Relaxed crystal structures

CuGe2 (Fm-3m), relaxed in r2SCAN:
{"group": "Fm-3m", "cell": {"a": 5.874}, "sites": [["Cu", "4a", 0, 0, 0], ["Ge", "8c", 0.25, 0.25, 0.25]]}
